Relaxed structures from a DFT study of a Si vacancy near the interface of pseudomorphic Si0.75Ge0.25 on Si(001)

They can include metastable forms and reference structures, such as a clean host or a free molecule. Learned potentials proposed many of the starting structures, and made any amorphous part.

A periodic cell (Ge30Si209, charge +2), relaxed in r2SCAN:
239
Lattice="12.174 0 0 0 12.174 0 0 0 32.9198" pbc="T T T"
Si 7.904 0.595 0.685
Si 11.551 1.853 0.689
Si 3.028 3.03 0.708
Si 6.668 4.285 0.687
Ge 10.334 5.477 0.713
Si 1.82 6.684 0.706
Si 5.461 7.923 0.708
Ge 9.107 9.133 0.713
Ge 0.617 10.307 0.688
Si 4.257 11.559 0.716
Ge 12.173 0.022 2.083
Si 3.646 1.212 2.078
Ge 7.296 2.441 2.077
Si 10.956 3.633 2.102
Si 2.396 4.85 2.059
Si 6.098 6.106 2.058
Si 9.739 7.311 2.123
Si 1.218 8.48 2.108
Si 4.844 9.732 2.094
Si 8.452 10.975 2.089
Ge 4.238 5.496 3.436
Si 7.904 6.708 3.445
Si 1.848 0.607 3.461
Si 5.458 1.794 3.457
Si 9.147 3.027 3.469
Si 0.592 4.272 3.454
Si 11.573 7.897 3.48
Si 3.024 9.127 3.473
Si 6.651 10.353 3.471
Ge 10.291 11.565 3.49
Si 7.282 8.514 4.796
Si 10.956 9.713 4.834
Si 2.453 10.976 4.828
Si 6.063 0.01 4.852
Si 9.697 1.238 4.882
Ge 1.197 2.432 4.862
Ge 4.863 3.626 4.867
Ge 8.524 4.866 4.859
Si 12.168 6.071 4.858
Si 3.6 7.309 4.854
Si 7.872 0.639 6.224
Si 11.516 1.817 6.249
Si 1.799 6.677 6.235
Ge 5.466 7.884 6.209
Ge 9.125 9.076 6.205
Ge 0.616 10.364 6.224
Si 4.228 11.62 6.219
Si 3.021 3.048 6.269
Si 6.693 4.252 6.263
Si 10.382 5.461 6.256
Si 12.147 0.039 7.648
Si 7.283 2.437 7.619
Si 10.947 3.616 7.647
Si 2.42 4.849 7.641
Si 6.065 6.053 7.626
Si 9.707 7.234 7.621
Si 1.197 8.498 7.595
Ge 4.873 9.797 7.602
Ge 8.524 10.971 7.61
Si 3.61 1.254 7.654
Si 1.766 0.676 9.011
Si 5.456 1.859 8.985
Si 9.108 3.02 8.996
Si 0.601 4.228 8.995
Si 4.24 5.461 8.989
Si 7.887 6.644 8.976
Ge 11.546 7.884 8.992
Ge 2.994 9.175 8.991
Si 6.705 10.357 9.002
Si 10.369 11.552 9.015
Si 9.824 1.229 10.348
Si 8.444 4.827 10.349
Ge 6.151 0.045 10.37
Si 4.766 3.63 10.372
Si 0.014 6.016 10.4
Ge 3.637 7.291 10.409
Ge 7.307 8.503 10.372
Si 10.959 9.741 10.412
Si 2.369 11.044 10.385
Ge 11.795 1.848 11.638
Ge 10.283 5.496 11.737
Si 8.009 0.645 11.782
Si 2.933 3.036 11.762
Si 6.628 4.244 11.75
Si 1.792 6.675 11.788
Si 5.488 7.878 11.786
Si 9.135 9.155 11.77
Si 0.613 10.339 11.766
Ge 4.247 11.591 11.76
Si 3.583 1.243 13.127
Si 7.319 2.454 13.104
Ge 10.998 3.642 13.127
Si 2.409 4.861 13.14
Si 6.077 6.061 13.146
Si 9.688 7.338 13.137
Si 1.234 8.523 13.125
Si 8.541 10.976 13.139
Si 0.052 12.161 13.125
Ge 4.881 9.715 13.175
Si 1.834 0.568 14.529
Ge 5.476 1.842 14.511
Si 9.104 3.057 14.505
Si 0.633 4.266 14.534
Si 4.258 5.468 14.514
Si 7.896 6.7 14.515
Ge 11.547 7.947 14.503
Si 3.019 9.107 14.542
Si 6.735 10.363 14.537
Si 10.362 11.585 14.486
Ge 9.722 1.226 15.896
Ge 1.227 2.419 15.914
Si 4.864 3.68 15.91
Si 8.524 4.886 15.878
Ge 0.006 6.084 15.932
Si 3.648 7.292 15.892
Si 7.31 8.525 15.889
Si 10.955 9.789 15.898
Si 2.434 10.934 15.903
Si 6.077 12.152 15.904
Si 5.481 7.915 17.249
Si 7.874 0.602 17.287
Si 11.555 1.832 17.309
Si 3.072 3.052 17.296
Si 6.705 4.27 17.257
Si 10.318 5.469 17.287
Si 1.86 6.703 17.3
Si 9.13 9.143 17.254
Si 0.604 10.36 17.27
Si 4.253 11.555 17.266
Si 12.168 0 18.647
Si 3.659 1.211 18.637
Si 7.294 2.443 18.632
Si 6.088 6.095 18.622
Si 9.735 7.316 18.627
Si 1.217 8.532 18.635
Si 4.864 9.732 18.627
Si 8.51 10.951 18.635
Si 10.942 3.657 18.653
Si 2.442 4.87 18.653
Si 1.826 0.612 19.998
Si 5.476 1.827 20.002
Si 9.118 3.042 20.005
Si 0.605 4.266 20.002
Si 4.27 5.482 20.001
Si 7.91 6.706 19.991
Si 11.564 7.914 19.992
Si 3.041 9.136 19.998
Si 6.686 10.342 19.996
Si 10.338 11.563 19.998
Si 9.729 1.214 21.362
Si 1.212 2.437 21.359
Si 4.868 3.655 21.363
Si 8.514 4.876 21.356
Si 12.169 6.092 21.36
Si 3.65 7.308 21.359
Si 7.295 8.522 21.362
Si 10.948 9.737 21.358
Si 2.432 10.961 21.361
Si 6.083 12.173 21.358
Si 7.907 0.604 22.723
Si 11.559 1.826 22.719
Si 3.038 3.048 22.72
Si 6.692 4.263 22.723
Si 10.342 5.48 22.718
Si 1.823 6.699 22.72
Si 5.472 7.915 22.724
Si 9.124 9.129 22.722
Si 0.602 10.35 22.718
Si 4.257 11.569 22.721
Si 12.166 0.001 24.081
Si 3.645 1.221 24.081
Si 7.298 2.434 24.081
Si 10.949 3.653 24.08
Si 2.427 4.872 24.081
Si 6.079 6.088 24.084
Si 9.732 7.303 24.083
Si 1.21 8.524 24.081
Si 4.863 9.742 24.083
Si 8.515 10.955 24.086
Si 1.818 0.612 25.441
Si 5.471 1.827 25.441
Si 9.124 3.041 25.442
Si 0.601 4.263 25.442
Si 4.253 5.478 25.442
Si 7.907 6.693 25.444
Si 11.558 7.913 25.443
Si 3.036 9.134 25.441
Si 6.689 10.347 25.445
Si 10.342 11.566 25.446
Si 6.077 0.001 26.804
Si 9.731 1.218 26.808
Si 1.208 2.438 26.804
Si 4.86 3.651 26.802
Si 8.511 4.865 26.805
Si 12.164 6.087 26.805
Si 3.642 7.306 26.8
Si 7.298 8.52 26.804
Si 10.949 9.739 26.805
Si 2.426 10.96 26.802
Si 7.902 0.608 28.166
Si 11.559 1.829 28.168
Si 3.036 3.045 28.165
Si 6.684 4.256 28.166
Si 10.336 5.473 28.164
Si 1.818 6.698 28.163
Si 5.47 7.909 28.159
Si 9.122 9.131 28.166
Si 0.604 10.349 28.163
Si 4.251 11.567 28.166
Si 12.169 0 29.525
Si 3.642 1.22 29.529
Si 7.289 2.431 29.532
Si 10.946 3.653 29.534
Si 2.426 4.873 29.524
Si 6.069 6.083 29.523
Si 9.724 7.3 29.521
Si 1.211 8.524 29.525
Si 4.862 9.735 29.518
Si 8.511 10.958 29.528
Si 1.819 0.608 30.891
Si 5.464 1.824 30.899
Si 9.116 3.039 30.891
Si 0.606 4.263 30.888
Si 4.246 5.479 30.894
Si 7.893 6.695 30.88
Si 11.553 7.907 30.875
Si 3.045 9.123 30.885
Si 6.682 10.348 30.884
Si 10.342 11.571 30.882
Si 8.485 4.867 32.238
Si 0.008 6.098 32.243
Si 7.264 8.513 32.24
Si 10.94 9.733 32.22
Si 2.462 10.957 32.238
Si 9.731 1.215 32.256
Si 1.209 2.436 32.252
Si 4.845 3.652 32.26
Si 3.64 7.303 32.265
Si 6.074 12.166 32.258

A periodic cell (Ge30Si209, charge -2, net moment 2 μB), relaxed in r2SCAN:
239
Lattice="12.174 0 0 0 12.174 0 0 0 32.9198" pbc="T T T"
Si 7.919 0.6 0.699
Si 11.565 1.852 0.706
Si 3.04 3.032 0.724
Si 6.683 4.287 0.704
Ge 10.345 5.475 0.726
Si 1.83 6.683 0.72
Si 5.472 7.925 0.716
Ge 9.124 9.135 0.722
Ge 0.631 10.308 0.701
Si 4.273 11.566 0.726
Ge 0.016 0.023 2.103
Si 3.661 1.215 2.096
Ge 7.314 2.443 2.098
Si 10.971 3.633 2.12
Si 2.411 4.851 2.077
Si 6.109 6.11 2.071
Si 9.751 7.311 2.132
Si 1.23 8.478 2.12
Si 4.863 9.739 2.099
Si 8.48 10.978 2.099
Si 1.864 0.61 3.485
Si 5.474 1.794 3.478
Si 9.166 3.03 3.495
Si 0.605 4.276 3.477
Ge 4.255 5.495 3.457
Si 7.915 6.712 3.456
Si 11.577 7.898 3.491
Si 3.042 9.135 3.473
Si 6.682 10.348 3.474
Ge 10.311 11.565 3.516
Si 7.303 8.517 4.817
Si 2.466 10.966 4.837
Si 9.724 1.241 4.911
Ge 1.211 2.436 4.887
Ge 4.875 3.622 4.895
Ge 8.542 4.881 4.875
Si 0.005 6.084 4.871
Si 3.619 7.325 4.854
Si 10.976 9.709 4.857
Si 6.096 12.168 4.852
Si 7.892 0.638 6.242
Si 1.825 6.695 6.232
Ge 5.485 7.88 6.229
Ge 9.139 9.08 6.242
Si 4.267 11.599 6.205
Si 11.533 1.829 6.292
Si 3.034 3.048 6.301
Si 6.717 4.25 6.282
Si 10.394 5.46 6.28
Ge 0.623 10.373 6.252
Si 3.67 1.205 7.614
Si 7.305 2.434 7.641
Si 2.425 4.893 7.621
Si 6.069 6.04 7.648
Si 1.217 8.502 7.611
Ge 4.879 9.779 7.627
Si 0.022 0.045 7.671
Si 10.98 3.651 7.676
Si 9.729 7.239 7.655
Ge 8.541 10.985 7.651
Si 1.852 0.681 9.015
Si 5.454 1.895 8.989
Si 9.13 3.03 9.017
Si 0.666 4.211 9.035
Si 4.256 5.393 9.006
Si 7.892 6.637 8.998
Ge 11.574 7.89 9.039
Ge 3.009 9.14 9.047
Si 6.699 10.375 9.035
Si 10.396 11.587 9.048
Ge 6.103 0.07 10.392
Si 9.818 1.245 10.402
Si 1.646 2.562 10.441
Si 4.535 3.528 10.422
Si 8.4 4.81 10.385
Si 0.042 6.024 10.404
Ge 3.636 7.221 10.422
Ge 7.299 8.504 10.39
Si 10.971 9.758 10.425
Si 2.402 11.024 10.387
Ge 11.788 1.847 11.695
Si 6.502 4.207 11.705
Ge 10.293 5.469 11.73
Si 7.978 0.662 11.781
Si 5.463 7.896 11.802
Si 9.138 9.159 11.78
Si 0.641 10.321 11.779
Ge 4.167 11.779 11.821
Si 1.849 6.494 11.851
Si 3.467 1.621 13.058
Si 7.276 2.473 13.116
Si 2.544 4.54 13.097
Si 6.046 6.047 13.144
Si 9.694 7.319 13.129
Si 1.268 8.446 13.097
Ge 4.846 9.795 13.149
Si 8.531 10.986 13.142
Ge 10.994 3.634 13.17
Si 0.052 12.149 13.152
Si 1.877 0.613 14.492
Ge 5.407 1.838 14.491
Si 9.087 3.075 14.498
Si 0.693 4.258 14.507
Si 4.213 5.446 14.51
Si 7.882 6.688 14.497
Ge 11.562 7.934 14.489
Si 3.019 9.107 14.535
Si 6.717 10.372 14.528
Si 10.371 11.57 14.488
Ge 9.707 1.226 15.886
Ge 1.208 2.411 15.919
Si 4.884 3.687 15.921
Si 8.514 4.886 15.886
Ge 0.024 6.062 15.911
Si 3.657 7.287 15.882
Si 7.302 8.523 15.871
Si 10.951 9.774 15.891
Si 2.43 10.957 15.873
Si 6.065 12.17 15.895
Si 5.478 7.918 17.245
Si 9.126 9.132 17.244
Si 7.867 0.597 17.277
Si 11.54 1.829 17.307
Si 3.071 3.054 17.283
Si 6.704 4.277 17.272
Si 10.326 5.469 17.275
Si 1.861 6.709 17.29
Si 0.608 10.364 17.252
Si 4.248 11.552 17.254
Si 3.657 1.213 18.627
Si 7.299 2.44 18.632
Si 2.443 4.872 18.644
Si 6.092 6.102 18.628
Si 9.735 7.311 18.622
Si 1.22 8.537 18.626
Si 4.867 9.736 18.622
Si 8.51 10.948 18.626
Si 12.163 12.17 18.639
Si 10.938 3.658 18.651
Si 1.825 0.612 19.989
Si 5.477 1.825 19.996
Si 9.118 3.041 20.007
Si 0.606 4.267 19.995
Si 4.269 5.486 19.998
Si 7.913 6.709 19.995
Si 11.565 7.916 19.984
Si 3.043 9.138 19.993
Si 6.689 10.344 19.993
Si 10.338 11.556 19.994
Si 6.089 0 21.357
Si 9.735 1.212 21.359
Si 1.215 2.437 21.354
Si 4.87 3.655 21.358
Si 8.515 4.876 21.358
Si 12.171 6.093 21.355
Si 3.651 7.31 21.358
Si 7.3 8.526 21.363
Si 10.953 9.735 21.358
Si 2.436 10.963 21.356
Si 7.912 0.605 22.724
Si 11.563 1.825 22.718
Si 3.041 3.048 22.717
Si 6.693 4.263 22.723
Si 10.345 5.48 22.718
Si 1.824 6.7 22.718
Si 5.475 7.916 22.724
Si 9.128 9.131 22.724
Si 0.607 10.35 22.717
Si 4.261 11.57 22.719
Si -0.001 0.001 24.082
Si 3.651 1.222 24.081
Si 7.305 2.435 24.083
Si 10.955 3.653 24.081
Si 2.432 4.873 24.081
Si 6.084 6.089 24.085
Si 9.737 7.303 24.084
Si 1.216 8.525 24.083
Si 4.868 9.744 24.084
Si 8.522 10.957 24.089
Si 1.825 0.613 25.444
Si 5.478 1.827 25.444
Si 9.13 3.043 25.446
Si 0.607 4.263 25.444
Si 4.258 5.479 25.445
Si 7.912 6.694 25.447
Si 11.564 7.915 25.446
Si 3.042 9.135 25.445
Si 6.694 10.348 25.448
Si 10.349 11.568 25.449
Si 6.085 0.001 26.809
Si 9.74 1.22 26.813
Si 1.217 2.439 26.809
Si 4.869 3.652 26.806
Si 8.519 4.866 26.81
Si 12.172 6.088 26.81
Si 3.651 7.307 26.805
Si 7.306 8.521 26.808
Si 10.957 9.741 26.81
Si 2.435 10.961 26.807
Si 7.91 0.61 28.171
Si 11.568 1.831 28.175
Si 3.045 3.046 28.171
Si 6.692 4.258 28.172
Si 10.345 5.475 28.171
Si 1.827 6.699 28.17
Si 5.479 7.91 28.166
Si 9.13 9.133 28.173
Si 0.611 10.35 28.17
Si 4.259 11.568 28.173
Si 0.006 0.003 29.533
Si 3.653 1.222 29.539
Si 7.3 2.433 29.538
Si 10.957 3.654 29.542
Si 2.437 4.873 29.533
Si 6.079 6.084 29.533
Si 9.735 7.301 29.53
Si 1.222 8.525 29.533
Si 4.873 9.736 29.526
Si 8.522 10.96 29.536
Si 1.829 0.61 30.902
Si 5.476 1.828 30.909
Si 9.126 3.04 30.9
Si 0.617 4.264 30.898
Si 4.257 5.48 30.906
Si 7.904 6.696 30.89
Si 11.565 7.908 30.884
Si 3.055 9.126 30.895
Si 6.692 10.35 30.895
Si 10.353 11.573 30.892
Si 8.497 4.867 32.248
Si 10.956 9.735 32.228
Si 2.476 10.96 32.25
Si 9.745 1.219 32.268
Si 1.221 2.437 32.266
Si 4.859 3.654 32.275
Si 0.02 6.096 32.255
Si 3.651 7.305 32.276
Si 7.277 8.516 32.25
Si 6.089 12.172 32.268

A periodic cell (Ge30Si209, charge -1, net moment 1 μB), relaxed in r2SCAN:
239
Lattice="12.174 0 0 0 12.174 0 0 0 32.9198" pbc="T T T"
Si 7.918 0.596 0.702
Si 11.567 1.851 0.709
Si 3.039 3.03 0.728
Si 6.68 4.286 0.703
Ge 10.345 5.471 0.726
Si 1.831 6.682 0.725
Si 5.473 7.923 0.72
Ge 9.125 9.132 0.724
Ge 0.634 10.305 0.705
Si 4.273 11.562 0.731
Ge 0.018 0.02 2.101
Si 3.661 1.213 2.098
Ge 7.309 2.443 2.095
Si 10.972 3.633 2.122
Si 2.408 4.85 2.081
Si 6.107 6.108 2.073
Si 9.752 7.307 2.13
Si 1.23 8.477 2.127
Si 4.861 9.734 2.105
Si 8.476 10.973 2.102
Si 1.864 0.609 3.486
Si 5.472 1.796 3.479
Si 9.16 3.033 3.486
Si 0.603 4.28 3.483
Ge 4.25 5.497 3.459
Si 7.914 6.715 3.453
Si 11.576 7.89 3.494
Si 3.042 9.133 3.484
Si 6.676 10.348 3.48
Ge 10.312 11.561 3.508
Si 7.298 8.514 4.819
Si 2.462 10.97 4.843
Si 9.719 1.242 4.891
Ge 1.21 2.436 4.886
Ge 4.875 3.627 4.895
Ge 8.542 4.886 4.865
Si 0.007 6.084 4.886
Si 3.614 7.32 4.866
Si 10.96 9.701 4.85
Si 6.089 12.172 4.856
Si 7.898 0.634 6.229
Ge 5.48 7.884 6.234
Ge 9.127 9.083 6.246
Ge 0.61 10.356 6.234
Si 4.26 11.612 6.217
Si 11.521 1.83 6.272
Si 3.034 3.05 6.3
Si 6.719 4.262 6.272
Si 10.382 5.47 6.281
Si 1.826 6.695 6.258
Si 12.137 0.018 7.626
Si 3.657 1.223 7.632
Si 7.335 2.446 7.608
Si 2.436 4.88 7.645
Si 1.213 8.513 7.626
Ge 4.875 9.787 7.629
Si 10.964 3.647 7.662
Si 6.085 6.049 7.652
Si 9.723 7.248 7.661
Ge 8.513 10.985 7.659
Si 5.514 1.867 8.95
Si 1.792 0.609 8.95
Si 9.134 3.029 9.023
Si 0.628 4.249 9.02
Si 4.264 5.444 9.016
Si 7.896 6.655 9.017
Ge 11.566 7.905 9.044
Ge 3.012 9.167 9.056
Si 6.671 10.385 9.054
Si 10.366 11.573 9.05
Ge 6.057 0.08 10.427
Si 9.73 1.209 10.405
Si 1.276 2.412 10.353
Si 4.876 3.616 10.379
Si 8.477 4.837 10.388
Si 0.042 6.045 10.414
Ge 3.663 7.269 10.441
Ge 7.296 8.527 10.409
Si 10.958 9.759 10.44
Si 2.376 11.047 10.406
Si 3.177 2.673 11.719
Si 7.92 0.668 11.815
Ge 11.624 1.751 11.763
Si 6.663 4.27 11.781
Ge 10.328 5.481 11.759
Si 1.863 6.526 11.824
Si 5.449 8.013 11.833
Si 9.133 9.172 11.802
Si 0.632 10.306 11.788
Ge 4.019 12.111 11.84
Si 2.534 4.603 13.13
Si 9.701 7.33 13.148
Si 1.28 8.446 13.125
Si 7.193 2.438 13.196
Ge 10.951 3.611 13.192
Si 6.061 6.125 13.16
Ge 4.799 9.98 13.168
Si 8.535 11 13.168
Si 0.125 12.119 13.21
Ge 5.186 1.714 14.441
Si 2.045 0.571 14.477
Si 9.047 3.043 14.53
Si 0.679 4.184 14.516
Si 4.272 5.411 14.529
Si 7.898 6.703 14.528
Ge 11.574 7.923 14.507
Si 10.399 11.562 14.512
Si 3.034 9.121 14.552
Si 6.715 10.413 14.56
Si 6.083 0.037 15.929
Ge 9.727 1.212 15.912
Ge 1.279 2.346 15.904
Si 4.906 3.61 15.911
Si 8.512 4.875 15.901
Ge 0.048 6.033 15.903
Si 3.67 7.27 15.873
Si 7.3 8.538 15.882
Si 10.962 9.761 15.915
Si 2.434 10.94 15.918
Si 7.89 0.585 17.31
Si 11.581 1.808 17.301
Si 3.095 3.046 17.298
Si 6.703 4.252 17.276
Si 10.343 5.446 17.271
Si 1.877 6.692 17.289
Si 5.488 7.897 17.252
Si 9.131 9.126 17.259
Si 0.613 10.346 17.285
Si 4.274 11.534 17.277
Si 3.671 1.197 18.64
Si 7.317 2.431 18.649
Si 10.964 3.638 18.648
Si 6.101 6.081 18.633
Si 9.749 7.293 18.62
Si 1.229 8.513 18.639
Si 4.876 9.714 18.637
Si 2.456 4.859 18.653
Si 8.527 10.936 18.651
Si 0.003 12.159 18.658
Si 1.84 0.601 20.004
Si 5.491 1.812 20.008
Si 9.141 3.031 20.013
Si 0.618 4.258 20.004
Si 4.28 5.472 20.008
Si 7.926 6.689 19.996
Si 11.573 7.897 19.994
Si 3.052 9.118 20.005
Si 6.701 10.323 20.005
Si 10.352 11.545 20.015
Si 9.746 1.202 21.372
Si 1.225 2.427 21.364
Si 4.881 3.641 21.367
Si 8.53 4.863 21.365
Si 0.005 6.078 21.367
Si 3.661 7.294 21.37
Si 7.317 8.507 21.371
Si 10.968 9.72 21.369
Si 2.446 10.947 21.366
Si 6.099 12.158 21.365
Si 7.921 0.594 22.732
Si 11.574 1.816 22.728
Si 3.05 3.037 22.726
Si 6.705 4.251 22.729
Si 10.354 5.469 22.73
Si 1.832 6.687 22.729
Si 5.488 7.902 22.73
Si 9.141 9.118 22.733
Si 0.619 10.336 22.728
Si 4.271 11.556 22.728
Si 3.659 1.21 24.088
Si 7.312 2.423 24.09
Si 10.963 3.642 24.091
Si 2.439 4.861 24.09
Si 6.094 6.076 24.093
Si 9.747 7.293 24.095
Si 1.226 8.513 24.093
Si 4.88 9.73 24.09
Si 8.532 10.945 24.095
Si 0.008 12.164 24.09
Si 1.833 0.603 25.451
Si 5.484 1.817 25.451
Si 9.136 3.032 25.453
Si 0.614 4.254 25.453
Si 4.266 5.469 25.452
Si 7.92 6.685 25.455
Si 11.572 7.905 25.455
Si 3.052 9.124 25.452
Si 6.703 10.338 25.454
Si 10.357 11.558 25.456
Si 9.746 1.21 26.82
Si 1.223 2.429 26.816
Si 4.874 3.643 26.813
Si 8.525 4.857 26.817
Si 0.005 6.079 26.818
Si 3.658 7.297 26.812
Si 7.313 8.512 26.815
Si 10.964 9.732 26.817
Si 2.442 10.951 26.813
Si 6.091 12.165 26.814
Si 7.915 0.601 28.178
Si 11.573 1.823 28.181
Si 3.05 3.038 28.177
Si 6.697 4.25 28.179
Si 10.35 5.467 28.178
Si 1.833 6.692 28.176
Si 5.484 7.903 28.172
Si 9.136 9.126 28.179
Si 0.618 10.343 28.176
Si 4.265 11.56 28.179
Si 3.657 1.214 29.543
Si 7.303 2.424 29.543
Si 10.961 3.647 29.549
Si 2.441 4.867 29.537
Si 6.083 6.077 29.538
Si 9.739 7.294 29.535
Si 1.227 8.519 29.538
Si 4.878 9.729 29.532
Si 8.526 10.953 29.542
Si 0.011 12.17 29.538
Si 1.833 0.604 30.907
Si 5.478 1.822 30.914
Si 9.128 3.034 30.904
Si 0.62 4.26 30.904
Si 4.258 5.475 30.909
Si 7.907 6.691 30.894
Si 11.568 7.903 30.888
Si 3.059 9.121 30.9
Si 6.695 10.344 30.899
Si 10.357 11.569 30.897
Si 10.959 9.731 32.233
Si 9.746 1.214 32.273
Si 1.223 2.433 32.269
Si 4.858 3.65 32.277
Si 8.497 4.861 32.25
Si 0.022 6.093 32.259
Si 3.652 7.3 32.28
Si 7.279 8.51 32.254
Si 2.478 10.955 32.254
Si 6.09 12.166 32.272

A periodic cell (Ge30Si209, charge -4), relaxed in r2SCAN:
239
Lattice="12.174 0 0 0 12.174 0 0 0 32.9198" pbc="T T T"
Si 7.891 0.588 0.717
Si 11.535 1.85 0.72
Si 3.017 3.028 0.731
Si 6.659 4.282 0.708
Ge 10.319 5.467 0.739
Si 1.809 6.676 0.726
Si 5.451 7.92 0.725
Ge 9.099 9.127 0.736
Ge 0.604 10.307 0.718
Si 4.249 11.563 0.737
Ge 12.146 0.02 2.126
Si 3.629 1.21 2.107
Ge 7.279 2.437 2.108
Si 10.932 3.625 2.141
Si 2.38 4.843 2.086
Si 6.076 6.099 2.079
Si 9.712 7.296 2.15
Si 1.203 8.467 2.129
Si 4.832 9.732 2.109
Si 8.439 10.959 2.124
Si 1.83 0.607 3.497
Si 5.439 1.791 3.491
Si 9.12 3.026 3.52
Si 0.572 4.268 3.488
Ge 4.222 5.484 3.469
Si 7.871 6.693 3.478
Si 11.547 7.884 3.496
Si 3.014 9.125 3.485
Si 6.641 10.323 3.506
Ge 10.258 11.566 3.547
Si 2.436 10.959 4.841
Ge 1.175 2.43 4.907
Ge 4.831 3.612 4.918
Ge 8.469 4.862 4.913
Si 12.139 6.07 4.882
Si 3.584 7.311 4.867
Si 7.24 8.475 4.856
Si 10.935 9.691 4.857
Si 6.063 12.163 4.862
Si 9.652 1.244 4.953
Si 1.791 6.678 6.238
Ge 9.099 9.057 6.24
Ge 0.588 10.357 6.241
Si 4.237 11.598 6.208
Si 7.808 0.658 6.305
Si 11.486 1.825 6.303
Si 2.995 3.036 6.331
Si 6.645 4.226 6.349
Si 10.34 5.455 6.281
Ge 5.428 7.808 6.298
Si 3.663 1.195 7.639
Si 2.395 4.891 7.649
Si 1.182 8.491 7.603
Ge 4.861 9.773 7.615
Ge 8.516 10.969 7.636
Si 12.155 0.023 7.657
Si 10.891 3.645 7.678
Si 9.664 7.218 7.665
Si 7.145 2.421 7.763
Si 5.94 5.947 7.779
Si 1.823 0.648 8.978
Si 9.048 3.023 9.033
Si 0.583 4.244 8.997
Si 7.831 6.593 9.02
Ge 11.525 7.894 9.022
Ge 2.988 9.147 9.015
Si 6.699 10.343 9.018
Si 10.365 11.579 9.035
Si 5.265 1.95 9.202
Si 4.124 5.227 9.219
Si 1.572 2.565 10.318
Ge 6.141 0.042 10.356
Si 9.819 1.249 10.381
Si 8.295 4.771 10.426
Si 12.164 6.047 10.399
Ge 3.619 7.248 10.396
Ge 7.293 8.486 10.39
Si 10.959 9.765 10.414
Si 2.41 11.016 10.37
Si 3.958 3.351 11.045
Ge 11.791 1.872 11.674
Ge 10.238 5.472 11.721
Si 7.999 0.658 11.777
Si 6.386 4.146 11.786
Si 1.796 6.66 11.816
Si 5.475 7.843 11.797
Si 9.139 9.159 11.773
Si 0.635 10.362 11.754
Ge 4.268 11.602 11.777
Si 3.751 1.466 12.901
Si 2.662 4.77 12.921
Si 0.093 0.017 13.119
Si 7.361 2.48 13.129
Ge 11.041 3.669 13.143
Si 9.715 7.334 13.127
Si 1.258 8.54 13.107
Si 8.569 10.992 13.134
Si 6.112 6.041 13.165
Ge 4.906 9.708 13.166
Si 1.981 0.677 14.361
Si 0.817 4.274 14.371
Ge 5.512 1.82 14.495
Si 9.166 3.082 14.5
Si 4.261 5.505 14.5
Si 7.929 6.709 14.51
Ge 11.584 7.954 14.486
Si 3.048 9.121 14.535
Si 6.766 10.367 14.529
Si 10.42 11.587 14.473
Ge 1.297 2.443 15.829
Ge 0.108 6.052 15.839
Si 2.492 11.017 15.809
Ge 9.767 1.232 15.882
Si 4.911 3.695 15.873
Si 8.567 4.893 15.875
Si 3.688 7.311 15.894
Si 7.353 8.535 15.884
Si 10.989 9.795 15.886
Si 6.122 12.161 15.904
Si 6.737 4.282 17.238
Si 10.4 5.472 17.232
Si 5.519 7.934 17.244
Si 9.174 9.152 17.248
Si 0.669 10.402 17.209
Si 4.288 11.566 17.242
Si 7.924 0.604 17.274
Si 11.626 1.848 17.253
Si 3.119 3.068 17.256
Si 1.896 6.717 17.279
Si 0.045 0.018 18.61
Si 3.695 1.227 18.609
Si 7.335 2.452 18.611
Si 10.998 3.662 18.614
Si 2.481 4.877 18.627
Si 6.129 6.103 18.608
Si 9.794 7.311 18.593
Si 1.26 8.562 18.595
Si 4.899 9.748 18.615
Si 8.553 10.961 18.629
Si 1.867 0.623 19.978
Si 5.514 1.836 19.981
Si 9.166 3.051 19.974
Si 0.646 4.275 19.982
Si 4.305 5.491 19.984
Si 7.959 6.71 19.966
Si 11.609 7.936 19.964
Si 3.076 9.145 19.982
Si 6.723 10.355 19.985
Si 10.388 11.577 19.976
Si 6.116 0.008 21.348
Si 9.768 1.224 21.343
Si 1.245 2.444 21.345
Si 4.9 3.66 21.347
Si 8.553 4.879 21.336
Si 0.032 6.105 21.336
Si 3.679 7.313 21.345
Si 7.333 8.525 21.343
Si 10.986 9.748 21.342
Si 2.465 10.968 21.347
Si 7.941 0.615 22.71
Si 11.591 1.835 22.709
Si 3.069 3.054 22.71
Si 6.726 4.269 22.707
Si 10.376 5.491 22.702
Si 1.852 6.706 22.71
Si 5.505 7.92 22.709
Si 9.156 9.139 22.707
Si 0.635 10.357 22.709
Si 4.287 11.576 22.712
Si 0.015 0.005 24.075
Si 3.668 1.224 24.076
Si 7.324 2.439 24.073
Si 10.974 3.66 24.071
Si 2.45 4.875 24.075
Si 6.104 6.09 24.073
Si 9.756 7.309 24.073
Si 1.234 8.528 24.076
Si 4.888 9.743 24.073
Si 8.539 10.96 24.076
Si 1.839 0.616 25.441
Si 5.494 1.832 25.439
Si 9.147 3.049 25.439
Si 0.622 4.268 25.441
Si 4.275 5.483 25.439
Si 7.928 6.7 25.439
Si 11.579 7.918 25.441
Si 3.058 9.137 25.439
Si 6.71 10.352 25.441
Si 10.362 11.571 25.442
Si 6.09 0.001 26.805
Si 9.745 1.22 26.807
Si 1.221 2.438 26.807
Si 4.874 3.652 26.804
Si 8.524 4.868 26.805
Si 0.003 6.088 26.807
Si 3.656 7.306 26.803
Si 7.311 8.522 26.805
Si 10.961 9.741 26.806
Si 2.439 10.96 26.805
Si 7.913 0.611 28.17
Si 11.568 1.83 28.174
Si 3.047 3.047 28.171
Si 6.695 4.26 28.171
Si 10.347 5.475 28.171
Si 1.829 6.7 28.17
Si 5.48 7.913 28.167
Si 9.132 9.134 28.172
Si 0.612 10.351 28.17
Si 4.26 11.57 28.173
Si 12.17 0 29.538
Si 3.643 1.219 29.541
Si 7.291 2.429 29.538
Si 10.947 3.649 29.546
Si 2.428 4.87 29.536
Si 6.072 6.081 29.534
Si 9.727 7.298 29.532
Si 1.213 8.523 29.537
Si 4.863 9.735 29.53
Si 8.513 10.958 29.539
Si 1.817 0.609 30.909
Si 5.465 1.826 30.913
Si 9.113 3.035 30.906
Si 0.603 4.261 30.905
Si 4.246 5.479 30.909
Si 7.894 6.695 30.895
Si 11.553 7.905 30.892
Si 3.041 9.126 30.903
Si 6.681 10.349 30.899
Si 10.34 11.571 30.901
Si 10.934 9.728 32.239
Si 9.72 1.209 32.28
Si 1.196 2.432 32.276
Si 4.837 3.648 32.279
Si 8.475 4.86 32.253
Si 12.172 6.088 32.263
Si 3.631 7.3 32.281
Si 7.257 8.51 32.256
Si 2.452 10.957 32.261
Si 6.068 12.167 32.275
